Relaxed structures from a DFT study of these cases:
- tricarbonyl(trimethylenemethane)ruthenium adsorbed on a full inhibitor layer of ethanethiol (bound by EtSH → C2H5S* + ½ H2; 5.0 per nm²) on bare TiN(100)
- the reaction Ru(tmm)(CO)3 → Ru(tmm)(CO)2* + CO* (Ru(tmm)(CO)3 = tricarbonyl(trimethylenemethane)ruthenium) at a full inhibitor layer of ethanethiol (bound by EtSH → C2H5S* + ½ H2; 5.0 per nm²) on bare TiN(100)
- the reaction [C2H5S]* + Ru(tmm)(CO)3 → [C2H5S]Ru(tmm)(CO)2* + CO (Ru(tmm)(CO)3 = tricarbonyl(trimethylenemethane)ruthenium) at a full inhibitor layer of ethanethiol (bound by EtSH → C2H5S* + ½ H2; 5.0 per nm²) on bare TiN(100)
- tricarbonyl(trimethylenemethane)ruthenium adsorbed on a full inhibitor layer of ethanethiol (bound by EtSH → C2H5S* + ½ H2; 5.0 per nm²), less one molecule per cell, on bare TiN(100)
- the reaction [C2H5S]* + Ru(tmm)(CO)3 → [C2H5S]Ru(tmm)(CO)2* + CO (Ru(tmm)(CO)3 = tricarbonyl(trimethylenemethane)ruthenium) at a full inhibitor layer of ethanethiol (bound by EtSH → C2H5S* + ½ H2; 5.0 per nm²), less one molecule per cell, on bare TiN(100)
- the reaction Ru(tmm)(CO)3 → Ru(tmm)(CO)2* + CO* (Ru(tmm)(CO)3 = tricarbonyl(trimethylenemethane)ruthenium) at a full inhibitor layer of ethanethiol (bound by EtSH → C2H5S* + ½ H2; 5.0 per nm²), less one molecule per cell, on bare TiN(100)

They can include metastable forms and reference structures, such as a clean host or a free molecule. Learned potentials proposed many of the starting structures, and made any amorphous part.

A slab (C18H45N80S9Ti80), relaxed in r2SCAN+rVV10 with the first 80 atoms held:
232
Lattice="13.3585 0 0 0 13.3585 0 0 0 25" pbc="T T F"
N 0 0 6
N 6.679 0 6
Ti 4.676 0.668 6
Ti 11.355 0.668 6
N 2.672 1.336 6
N 9.351 1.336 6
Ti 0.668 2.004 6
Ti 7.347 2.004 6
N 5.343 2.672 6
N 12.023 2.672 6
Ti 3.34 3.34 6
Ti 10.019 3.34 6
N 1.336 4.008 6
N 8.015 4.008 6
Ti 6.011 4.676 6
Ti 12.691 4.676 6
N 4.008 5.343 6
N 10.687 5.343 6
Ti 2.004 6.011 6
Ti 8.683 6.011 6
N 0 6.679 6
N 6.679 6.679 6
Ti 4.676 7.347 6
Ti 11.355 7.347 6
N 2.672 8.015 6
N 9.351 8.015 6
Ti 0.668 8.683 6
Ti 7.347 8.683 6
N 5.343 9.351 6
N 12.023 9.351 6
Ti 3.34 10.019 6
Ti 10.019 10.019 6
N 1.336 10.687 6
N 8.015 10.687 6
Ti 6.011 11.355 6
Ti 12.691 11.355 6
N 4.008 12.023 6
N 10.687 12.023 6
Ti 2.004 12.691 6
Ti 8.683 12.691 6
Ti 0 0 8.112
Ti 6.679 0 8.112
N 4.676 0.668 8.112
N 11.355 0.668 8.112
Ti 2.672 1.336 8.112
Ti 9.351 1.336 8.112
N 0.668 2.004 8.112
N 7.347 2.004 8.112
Ti 5.343 2.672 8.112
Ti 12.023 2.672 8.112
N 3.34 3.34 8.112
N 10.019 3.34 8.112
Ti 1.336 4.008 8.112
Ti 8.015 4.008 8.112
N 6.011 4.676 8.112
N 12.691 4.676 8.112
Ti 4.008 5.343 8.112
Ti 10.687 5.343 8.112
N 2.004 6.011 8.112
N 8.683 6.011 8.112
Ti 0 6.679 8.112
Ti 6.679 6.679 8.112
N 4.676 7.347 8.112
N 11.355 7.347 8.112
Ti 2.672 8.015 8.112
Ti 9.351 8.015 8.112
N 0.668 8.683 8.112
N 7.347 8.683 8.112
Ti 5.343 9.351 8.112
Ti 12.023 9.351 8.112
N 3.34 10.019 8.112
N 10.019 10.019 8.112
Ti 1.336 10.687 8.112
Ti 8.015 10.687 8.112
N 6.011 11.355 8.112
N 12.691 11.355 8.112
Ti 4.008 12.023 8.112
Ti 10.687 12.023 8.112
N 2.004 12.691 8.112
N 8.683 12.691 8.112
N 0.003 0.007 10.227
Ti 11.326 0.635 10.206
Ti 4.705 0.658 10.228
N 2.681 1.337 10.237
Ti 7.354 1.958 10.235
Ti 0.68 2.052 10.204
N 12.024 2.675 10.237
Ti 3.349 3.341 10.226
Ti 10.031 3.362 10.235
N 1.343 4.013 10.249
Ti 6.026 4.675 10.245
Ti 12.698 4.7 10.224
N 4.013 5.335 10.249
Ti 1.999 5.998 10.229
Ti 8.683 6.015 10.228
Ti 4.67 7.329 10.239
Ti 0.672 8.704 10.244
Ti 7.343 8.661 10.232
N 5.342 9.348 10.248
Ti 3.331 9.996 10.219
Ti 10.011 10.065 10.239
Ti 12.671 11.343 10.233
Ti 6.006 11.393 10.225
Ti 2.024 12.676 10.194
Ti 8.677 12.689 10.247
N 6.685 -0.001 10.278
N 9.36 1.337 10.253
N 5.356 2.664 10.264
N 8.021 3.995 10.251
N 10.693 5.352 10.256
N 0.001 6.698 10.265
N 6.678 6.673 10.26
Ti 11.348 7.348 10.259
N 2.666 8.005 10.255
N 9.352 8.028 10.253
N 12.013 9.357 10.268
N 1.334 10.691 10.272
N 7.998 10.688 10.26
N 4.002 12.016 10.257
N 10.683 12.025 10.278
Ti 13.352 0.009 12.188
N 11.427 0.68 12.242
Ti 2.658 1.353 12.231
Ti 12.043 2.703 12.234
Ti 5.324 9.315 12.244
N 5.942 11.371 12.247
N 1.972 12.745 12.22
N 4.652 0.622 12.31
Ti 9.378 1.306 12.35
N 0.669 1.996 12.301
N 7.415 1.988 12.288
N 3.358 3.325 12.341
N 10.026 3.324 12.349
Ti 8.035 4.014 12.251
N 12.71 4.69 12.304
Ti 4.016 5.326 12.254
N 2.014 5.971 12.28
N 8.691 6.011 12.301
Ti 0.001 6.698 12.286
Ti 9.342 8.004 12.262
N 7.336 8.692 12.321
N 3.357 9.963 12.275
N 9.947 10.041 12.29
N 12.72 11.417 12.311
N 8.678 12.69 12.276
Ti 5.364 2.632 12.37
N 6.018 4.651 12.377
N 4.667 7.336 12.36
N 11.351 7.365 12.383
Ti 2.637 8.011 12.444
N 0.645 8.728 12.353
Ti 12.016 9.403 12.377
Ti 1.396 10.702 12.355
Ti 7.974 10.719 12.369
Ti 3.981 12.025 12.384
Ti 1.335 4.004 12.479
Ti 10.698 5.334 12.487
Ti 6.679 6.673 12.495
Ti 6.656 0.012 12.726
Ti 10.68 12.022 12.692
H 9.212 7.271 14.543
S 9.956 0.29 14.6
S 5.796 1.64 14.631
H 11.721 1.968 14.639
H 2.938 2.074 14.59
S 11.243 10.302 14.591
S 7.006 11.456 14.585
S 2.744 11.772 14.551
H 7.283 3.554 14.689
S 2.035 7.781 14.75
H 1.309 1.358 14.789
S 1.228 3.763 14.847
S 10.754 5.021 14.835
H 3.291 5.735 14.835
H 12.908 6.092 14.841
H 8.207 8.752 14.803
S 6.89 6.739 14.867
C 8.4 7.729 15.139
H 13.196 11.611 15.11
C 1.993 2.133 15.154
H 11.617 7.246 15.216
H 3.866 9.76 15.24
C 11.408 1.155 15.306
C 7.119 2.69 15.347
H 4.289 7.136 15.291
H 12.234 0.439 15.372
H 8.04 2.105 15.379
C 11.987 6.237 15.422
C 3.314 6.666 15.425
C 12.642 10.828 15.635
H 13.318 9.974 15.723
C 3.661 10.719 15.725
H 4.615 11.218 15.901
H 9.027 11.552 15.923
C 7.962 11.495 16.145
H 7.769 0.23 16.617
C 2.305 1.904 16.621
H 10.274 2.466 16.591
C 8.832 7.713 16.594
H 7.762 10.522 16.602
H 2.746 0.912 16.748
C 11.09 1.746 16.668
C 6.727 3.204 16.72
H 5.812 3.797 16.666
H 9.715 8.345 16.725
H 1.964 9.962 16.835
C 12.313 6.058 16.893
C 3.066 6.335 16.885
H 9.075 6.696 16.904
H 11.441 12.108 16.904
H 11.965 2.279 17.048
H 3.015 2.648 16.986
H 2.125 5.798 17.006
C 2.889 10.512 17.016
C 12.169 11.3 16.999
H 7.52 3.848 17.11
H 12.724 5.065 17.076
C 7.519 12.623 17.056
H 1.398 1.968 17.225
H 13.058 6.8 17.195
H 8.034 8.09 17.235
H 6.442 12.598 17.23
H 3.875 5.706 17.266
H 10.809 0.97 17.381
H 6.565 2.38 17.416
H 11.423 6.188 17.511
H 3.029 7.247 17.484
H 11.694 10.487 17.55
H 2.643 11.467 17.487
H 13.015 11.665 17.587
H 3.491 9.931 17.72
H 8.026 12.544 18.022

A slab (C25H51N80O3RuS9Ti80), relaxed in r2SCAN+rVV10 with the first 80 atoms held:
249
Lattice="13.3585 0 0 0 13.3585 0 0 0 30" pbc="T T F"
N 0 0 6
N 6.679 0 6
Ti 4.676 0.668 6
Ti 11.355 0.668 6
N 2.672 1.336 6
N 9.351 1.336 6
Ti 0.668 2.004 6
Ti 7.347 2.004 6
N 5.343 2.672 6
N 12.023 2.672 6
Ti 3.34 3.34 6
Ti 10.019 3.34 6
N 1.336 4.008 6
N 8.015 4.008 6
Ti 6.011 4.676 6
Ti 12.691 4.676 6
N 4.008 5.343 6
N 10.687 5.343 6
Ti 2.004 6.011 6
Ti 8.683 6.011 6
N 0 6.679 6
N 6.679 6.679 6
Ti 4.676 7.347 6
Ti 11.355 7.347 6
N 2.672 8.015 6
N 9.351 8.015 6
Ti 0.668 8.683 6
Ti 7.347 8.683 6
N 5.343 9.351 6
N 12.023 9.351 6
Ti 3.34 10.019 6
Ti 10.019 10.019 6
N 1.336 10.687 6
N 8.015 10.687 6
Ti 6.011 11.355 6
Ti 12.691 11.355 6
N 4.008 12.023 6
N 10.687 12.023 6
Ti 2.004 12.691 6
Ti 8.683 12.691 6
Ti 0 0 8.112
Ti 6.679 0 8.112
N 4.676 0.668 8.112
N 11.355 0.668 8.112
Ti 2.672 1.336 8.112
Ti 9.351 1.336 8.112
N 0.668 2.004 8.112
N 7.347 2.004 8.112
Ti 5.343 2.672 8.112
Ti 12.023 2.672 8.112
N 3.34 3.34 8.112
N 10.019 3.34 8.112
Ti 1.336 4.008 8.112
Ti 8.015 4.008 8.112
N 6.011 4.676 8.112
N 12.691 4.676 8.112
Ti 4.008 5.343 8.112
Ti 10.687 5.343 8.112
N 2.004 6.011 8.112
N 8.683 6.011 8.112
Ti 0 6.679 8.112
Ti 6.679 6.679 8.112
N 4.676 7.347 8.112
N 11.355 7.347 8.112
Ti 2.672 8.015 8.112
Ti 9.351 8.015 8.112
N 0.668 8.683 8.112
N 7.347 8.683 8.112
Ti 5.343 9.351 8.112
Ti 12.023 9.351 8.112
N 3.34 10.019 8.112
N 10.019 10.019 8.112
Ti 1.336 10.687 8.112
Ti 8.015 10.687 8.112
N 6.011 11.355 8.112
N 12.691 11.355 8.112
Ti 4.008 12.023 8.112
Ti 10.687 12.023 8.112
N 2.004 12.691 8.112
N 8.683 12.691 8.112
N 0.01 0.005 10.236
Ti 11.346 0.64 10.225
N 2.677 1.338 10.228
Ti 0.699 2.032 10.225
Ti 7.34 2.003 10.24
N 12.025 2.674 10.244
Ti 10.024 3.358 10.233
N 1.346 4.009 10.248
N 8.019 4.002 10.249
Ti 6.019 4.669 10.229
Ti 12.704 4.697 10.225
N 4.01 5.337 10.249
Ti 1.998 5.995 10.222
Ti 8.673 6.008 10.236
Ti 4.678 7.347 10.237
Ti 0.659 8.681 10.216
Ti 7.344 8.685 10.233
N 5.342 9.347 10.248
Ti 3.351 10.018 10.218
Ti 10.012 10.051 10.232
N 1.329 10.69 10.238
N 8.002 10.685 10.25
Ti 6.001 11.354 10.243
Ti 12.654 11.367 10.228
Ti 2.044 12.702 10.233
Ti 8.709 12.663 10.235
Ti 4.66 0.676 10.251
N 9.352 1.332 10.261
N 5.346 2.668 10.265
Ti 3.344 3.317 10.251
N 10.69 5.347 10.257
N 0.002 6.688 10.267
N 6.678 6.679 10.253
Ti 11.353 7.333 10.255
N 2.668 8.011 10.252
N 9.351 8.02 10.255
N 12.011 9.353 10.259
N 4.015 12.021 10.272
N 10.687 12.024 10.281
N 6.682 13.356 10.255
N 0.642 2.037 12.235
Ti 12.043 2.692 12.242
Ti 4.006 5.334 12.249
Ti 1.348 10.687 12.228
Ti 0.02 0.011 12.268
Ti 6.652 0.006 12.253
N 11.426 0.681 12.257
Ti 2.675 1.327 12.328
N 7.369 1.988 12.344
N 10.02 3.316 12.349
Ti 8.025 4.003 12.264
N 6.021 4.678 12.3
N 12.716 4.69 12.291
N 2.02 5.973 12.264
N 8.679 6.017 12.324
Ti 0.021 6.7 12.31
Ti 9.345 7.992 12.255
N 0.625 8.729 12.284
N 7.347 8.683 12.3
Ti 5.32 9.339 12.27
N 3.327 10.002 12.303
N 9.972 10.03 12.265
N 5.986 11.363 12.326
N 12.72 11.407 12.293
N 2.019 12.638 12.266
N 8.665 12.661 12.288
N 4.69 0.656 12.355
Ti 9.384 1.312 12.362
N 3.34 3.348 12.374
N 4.647 7.341 12.362
N 11.353 7.355 12.395
Ti 2.639 8.017 12.396
Ti 12.017 9.382 12.38
Ti 5.363 2.677 12.512
Ti 1.339 4.009 12.53
Ti 10.701 5.332 12.488
Ti 6.661 6.686 12.486
Ti 7.993 10.694 12.498
Ti 3.985 12.011 12.508
Ti 10.691 12.018 12.72
C 1.622 0.764 14.109
O 0.641 0.288 14.525
H 5.484 10.071 14.513
S 9.905 0.281 14.571
H 7.382 4.258 14.591
S 1.787 7.833 14.644
S 11.312 10.243 14.575
H 8.609 8.188 14.694
H 3.84 9.326 14.677
H 11.69 1.919 14.776
S 0.828 4 14.837
S 10.746 4.917 14.804
S 6.615 6.848 14.828
S 7.951 10.672 14.838
H 7.88 2.564 14.948
S 5.482 2.802 14.86
H 2.908 5.757 14.958
S 3.786 11.685 15.009
H 7.45 13.041 14.952
H 8.957 6.476 15.09
C 4.563 10.015 15.118
C 7.184 3.366 15.212
H 12.628 6.375 15.154
H 4.003 7.119 15.254
C 8.306 7.325 15.311
C 11.237 1.169 15.437
C 3 6.735 15.448
H 11.103 7.234 15.39
H 13.259 11.458 15.352
C 11.634 6.304 15.605
C 7.268 12.178 15.604
H 12.004 0.443 15.687
H 6.186 12.059 15.694
H 2.297 2.306 15.761
C 12.64 10.653 15.757
H 13.272 9.767 15.856
C 2.04 3.332 16.038
H 2.963 3.909 15.973
H 5.335 8.501 16.383
H 9.898 2.525 16.466
C 4.973 9.525 16.488
C 10.713 1.839 16.693
C 7.341 3.772 16.667
H 8.347 4.166 16.834
C 8.395 7.716 16.773
H 9.01 12.517 16.823
H 5.164 0.768 16.902
H 6.62 4.549 16.922
C 2.741 6.623 16.938
H 5.782 10.118 16.904
H 9.416 8.023 17.012
H 7.733 8.553 16.995
H 11.379 11.922 16.98
C 7.936 12.395 16.951
C 11.766 6.065 17.097
H 1.715 6.305 17.122
C 12.005 11.034 17.085
C 1.308 13.246 17.127
H 11.517 2.414 17.156
H 4.14 9.536 17.185
O 0.292 0.407 17.318
H 7.184 2.916 17.326
H 12.327 5.148 17.286
Ru 2.949 12.383 17.345
H 10.361 1.097 17.413
C 1.441 3.381 17.433
H 3.422 5.897 17.391
H 8.126 6.874 17.413
H 2.884 7.584 17.429
H 7.538 13.29 17.438
H 0.522 2.799 17.483
H 11.375 10.221 17.452
C 4.322 0.813 17.582
H 3.827 1.772 17.649
H 10.788 5.97 17.572
H 12.298 6.899 17.564
H 7.773 11.539 17.609
H 1.218 4.403 17.733
C 2.132 10.748 17.774
H 12.768 11.242 17.835
H 5.742 11.934 17.88
H 2.143 2.965 18.16
O 1.642 9.775 18.157
C 4.86 11.997 18.495
C 4.264 13.273 18.685
H 4.752 11.243 19.264
C 2.994 13.212 19.354
H 2.412 0.761 19.459
H 2.858 12.478 20.139

A slab (C24H51N80O2RuS9Ti80), relaxed in r2SCAN+rVV10 with the first 80 atoms held:
247
Lattice="13.3585 0 0 0 13.3585 0 0 0 30" pbc="T T F"
N 0 0 6
N 6.679 0 6
Ti 4.676 0.668 6
Ti 11.355 0.668 6
N 2.672 1.336 6
N 9.351 1.336 6
Ti 0.668 2.004 6
Ti 7.347 2.004 6
N 5.343 2.672 6
N 12.023 2.672 6
Ti 3.34 3.34 6
Ti 10.019 3.34 6
N 1.336 4.008 6
N 8.015 4.008 6
Ti 6.011 4.676 6
Ti 12.691 4.676 6
N 4.008 5.343 6
N 10.687 5.343 6
Ti 2.004 6.011 6
Ti 8.683 6.011 6
N 0 6.679 6
N 6.679 6.679 6
Ti 4.676 7.347 6
Ti 11.355 7.347 6
N 2.672 8.015 6
N 9.351 8.015 6
Ti 0.668 8.683 6
Ti 7.347 8.683 6
N 5.343 9.351 6
N 12.023 9.351 6
Ti 3.34 10.019 6
Ti 10.019 10.019 6
N 1.336 10.687 6
N 8.015 10.687 6
Ti 6.011 11.355 6
Ti 12.691 11.355 6
N 4.008 12.023 6
N 10.687 12.023 6
Ti 2.004 12.691 6
Ti 8.683 12.691 6
Ti 0 0 8.112
Ti 6.679 0 8.112
N 4.676 0.668 8.112
N 11.355 0.668 8.112
Ti 2.672 1.336 8.112
Ti 9.351 1.336 8.112
N 0.668 2.004 8.112
N 7.347 2.004 8.112
Ti 5.343 2.672 8.112
Ti 12.023 2.672 8.112
N 3.34 3.34 8.112
N 10.019 3.34 8.112
Ti 1.336 4.008 8.112
Ti 8.015 4.008 8.112
N 6.011 4.676 8.112
N 12.691 4.676 8.112
Ti 4.008 5.343 8.112
Ti 10.687 5.343 8.112
N 2.004 6.011 8.112
N 8.683 6.011 8.112
Ti 0 6.679 8.112
Ti 6.679 6.679 8.112
N 4.676 7.347 8.112
N 11.355 7.347 8.112
Ti 2.672 8.015 8.112
Ti 9.351 8.015 8.112
N 0.668 8.683 8.112
N 7.347 8.683 8.112
Ti 5.343 9.351 8.112
Ti 12.023 9.351 8.112
N 3.34 10.019 8.112
N 10.019 10.019 8.112
Ti 1.336 10.687 8.112
Ti 8.015 10.687 8.112
N 6.011 11.355 8.112
N 12.691 11.355 8.112
Ti 4.008 12.023 8.112
Ti 10.687 12.023 8.112
N 2.004 12.691 8.112
N 8.683 12.691 8.112
Ti 11.352 0.64 10.229
Ti 4.683 0.674 10.234
N 2.677 1.335 10.241
Ti 0.676 2.023 10.217
Ti 7.342 2.006 10.244
Ti 3.352 3.333 10.234
Ti 10.035 3.356 10.247
N 1.342 4.004 10.249
Ti 6.021 4.67 10.229
Ti 12.697 4.694 10.221
N 4.01 5.339 10.246
Ti 1.996 5.997 10.216
Ti 8.672 6.009 10.236
Ti 4.677 7.34 10.235
N 2.666 8.009 10.248
Ti 0.659 8.688 10.215
Ti 7.343 8.683 10.23
N 5.342 9.346 10.242
Ti 3.348 10.013 10.213
Ti 10.008 10.053 10.226
N 1.327 10.69 10.238
N 8.001 10.688 10.247
Ti 6.006 11.355 10.237
Ti 12.652 11.367 10.229
Ti 2.028 12.686 10.217
Ti 8.708 12.673 10.232
N 0.012 0.002 10.253
N 6.688 -0.001 10.253
N 9.357 1.336 10.265
N 5.349 2.67 10.262
N 12.028 2.671 10.253
N 8.024 4.002 10.251
N 10.687 5.348 10.257
N 0 6.689 10.266
N 6.677 6.68 10.254
Ti 11.349 7.333 10.253
N 9.35 8.02 10.254
N 12.009 9.354 10.258
N 4.012 12.021 10.259
N 10.687 12.026 10.282
Ti 2.69 1.338 12.233
Ti 4.003 5.332 12.247
N 9.955 10.037 12.241
Ti 1.349 10.684 12.224
Ti 6.655 0.008 12.264
N 11.436 0.678 12.264
N 0.692 1.983 12.298
Ti 12.053 2.687 12.257
Ti 8.029 4.004 12.266
N 6.021 4.681 12.303
N 12.697 4.694 12.271
N 2.02 5.972 12.256
N 8.673 6.021 12.318
Ti 0.026 6.7 12.308
Ti 9.334 8 12.255
N 0.624 8.731 12.288
N 7.343 8.694 12.305
Ti 5.322 9.336 12.258
N 3.322 9.993 12.287
N 5.989 11.358 12.313
N 12.715 11.396 12.307
N 2.02 12.689 12.312
N 8.68 12.675 12.271
Ti 0.025 13.351 12.302
N 4.678 0.659 12.353
Ti 9.38 1.305 12.37
N 7.368 1.991 12.351
N 3.331 3.336 12.37
N 10.028 3.321 12.367
N 4.645 7.34 12.354
N 11.35 7.358 12.385
Ti 2.639 8.017 12.389
Ti 12.013 9.372 12.367
Ti 3.983 12.006 12.418
Ti 5.358 2.676 12.501
Ti 1.334 4.006 12.464
Ti 10.703 5.345 12.496
Ti 6.657 6.685 12.485
Ti 7.991 10.708 12.476
Ti 10.694 12.024 12.711
H 5.553 9.98 14.54
S 11.139 10.165 14.525
H 7.512 13.324 14.497
S 9.953 0.364 14.612
H 7.364 4.261 14.578
S 1.794 7.803 14.644
H 8.437 8.454 14.637
O 0.413 13.239 14.601
H 11.196 2.442 14.704
S 0.644 4.078 14.726
H 3.894 9.258 14.702
S 10.682 5.082 14.838
S 6.623 6.899 14.832
S 7.94 10.973 14.837
S 5.443 2.834 14.867
H 2.893 5.704 14.893
S 3.89 11.637 14.877
H 7.84 2.57 14.977
H 9 6.775 14.956
H 6.027 12.436 14.976
C 4.61 9.973 15.114
C 7.151 3.386 15.219
H 12.597 6.502 15.163
C 8.279 7.546 15.238
C 7.097 12.552 15.168
H 12.148 1.085 15.331
C 11.161 1.538 15.323
H 3.991 7.043 15.279
C 2.979 6.659 15.428
H 11.091 7.404 15.354
H 13.296 10.764 15.393
C 1.185 12.928 15.436
H 1.964 2.229 15.502
C 11.598 6.469 15.604
C 12.361 10.415 15.832
C 1.782 3.243 15.869
H 2.745 3.759 15.873
H 12.562 9.424 16.245
H 5.339 8.582 16.543
C 4.96 9.605 16.537
H 11.677 12.361 16.469
C 7.327 13.005 16.6
C 10.725 1.937 16.723
H 9.703 2.318 16.719
C 7.31 3.835 16.661
C 8.422 7.899 16.707
Ru 2.42 12.322 16.676
H 6.838 0.61 16.768
H 4.68 0.662 16.846
H 8.327 4.206 16.818
H 8.391 13.115 16.804
H 6.612 4.642 16.884
C 2.686 6.471 16.905
H 9.421 8.305 16.891
H 5.74 10.257 16.932
C 11.833 11.367 16.891
H 3.213 1.728 17.041
H 7.695 8.657 17
H 11.374 2.732 17.096
H 1.654 6.148 17.051
C 11.708 6.275 17.104
C 3.668 0.768 17.212
H 4.088 9.662 17.186
C 1.697 10.648 17.165
H 0.292 2.549 17.275
H 7.124 3.008 17.349
C 1.153 3.22 17.254
H 12.233 5.345 17.329
H 3.354 5.717 17.331
H 8.283 7.015 17.332
H 10.873 11.018 17.276
H 6.915 12.28 17.304
H 10.771 1.087 17.407
H 2.825 7.405 17.449
H 0.806 4.215 17.533
H 10.724 6.23 17.573
H 12.268 7.103 17.55
O 1.327 9.675 17.656
H 12.536 11.452 17.722
H 1.866 2.898 18.015
H 4.907 11.969 18.07
C 3.246 13.323 18.309
H 1.248 0.828 18.424
C 3.88 12.054 18.396
C 1.834 13.292 18.567
H 3.55 11.344 19.145
H 1.468 12.605 19.322
